Relaxed structures: PtTeSe on Bi2Se3

In the stack, the two sheets are strained by up to about 3% to share a cell.

The stack (Bi24Pt13Se49Te13), relaxed in r2SCAN+rVV10:
99
Lattice="14.0668 0 0 -7.0334 12.1822 0 0 0 27.016" pbc="T T F"
Se 7.035 0.003 6.939
Se 14.065 0 6.941
Se 3.518 2.029 6.941
Se 10.551 2.034 6.941
Se 0.002 4.059 6.941
Se 7.034 4.062 6.942
Se 3.519 6.088 6.94
Se 10.548 6.091 6.94
Se 0.001 8.12 6.939
Se 7.031 8.121 6.942
Se -3.52 10.152 6.94
Se 3.517 10.153 6.94
Bi -1.173 2.031 8.53
Bi 5.861 2.025 8.533
Bi 2.343 4.065 8.531
Bi 9.379 4.06 8.531
Bi -1.171 6.097 8.536
Bi 5.86 6.093 8.53
Bi -4.683 8.122 8.534
Bi 2.34 8.124 8.538
Bi -1.17 10.15 8.541
Bi 5.86 10.151 8.531
Bi -4.685 12.18 8.532
Bi 2.339 12.177 8.535
Se 11.715 0.002 10.504
Se 1.176 2.031 10.507
Se 8.203 2.033 10.504
Se -2.341 4.064 10.504
Se 4.692 4.058 10.51
Se 1.175 6.097 10.494
Se 8.204 6.091 10.511
Se -2.339 8.12 10.489
Se 4.687 8.124 10.505
Se 8.206 10.145 10.504
Se 1.168 10.152 10.485
Se -2.346 12.175 10.494
Bi 7.033 12.177 12.444
Bi 7.03 0 12.482
Bi 3.526 2.03 12.464
Bi 10.54 2.036 12.458
Bi 0.005 4.07 12.453
Bi 7.032 4.063 12.486
Bi -3.518 6.094 12.479
Bi 3.522 6.094 12.48
Bi 0.002 8.125 12.486
Bi 7.032 8.113 12.477
Bi -3.513 10.142 12.474
Bi 3.508 10.15 12.471
Se -1.164 2.046 14.028
Se -4.694 12.154 14.048
Se 9.367 0.02 14.07
Se 5.869 2.02 14.083
Se 2.367 4.044 14.06
Se 9.386 4.082 14.076
Se -1.153 6.101 14.075
Se 5.856 6.088 14.088
Se 2.342 8.123 14.087
Se 9.368 8.117 14.081
Se -1.174 10.145 14.091
Se 5.831 10.152 14.054
Se 2.477 0.82 17.343
Se 8.959 2.652 17.32
Se 5.173 3.62 17.313
Se 1.372 4.552 17.335
Se -2.414 5.469 17.322
Se 7.887 6.414 17.308
Se 4.106 7.355 17.309
Se 0.304 8.29 17.302
Se -3.471 9.236 17.313
Se 6.828 10.166 17.34
Se 3.029 11.085 17.324
Se -0.768 12.047 17.306
Se 12.748 1.718 17.364
Pt 0.318 0.17 18.623
Pt 10.583 1.097 18.612
Pt 6.798 2.045 18.593
Pt 3.014 2.994 18.608
Pt -0.782 3.92 18.615
Pt 9.501 4.849 18.596
Pt 5.721 5.795 18.594
Pt 1.931 6.737 18.589
Pt -1.856 7.667 18.59
Pt 8.435 8.601 18.601
Pt 4.646 9.535 18.601
Pt 0.851 10.475 18.586
Pt -2.931 11.42 18.594
Te 8.409 0.477 19.975
Te 4.638 1.427 19.977
Te 0.854 2.367 19.992
Te 11.115 3.29 19.986
Te 7.335 4.23 19.978
Te 3.559 5.187 19.979
Te -0.231 6.115 19.973
Te -4.014 7.031 19.975
Te 6.273 7.972 19.98
Te 2.476 8.919 19.968
Te -1.311 9.852 19.964
Te -5.084 10.782 19.983
Te 5.179 11.718 19.987
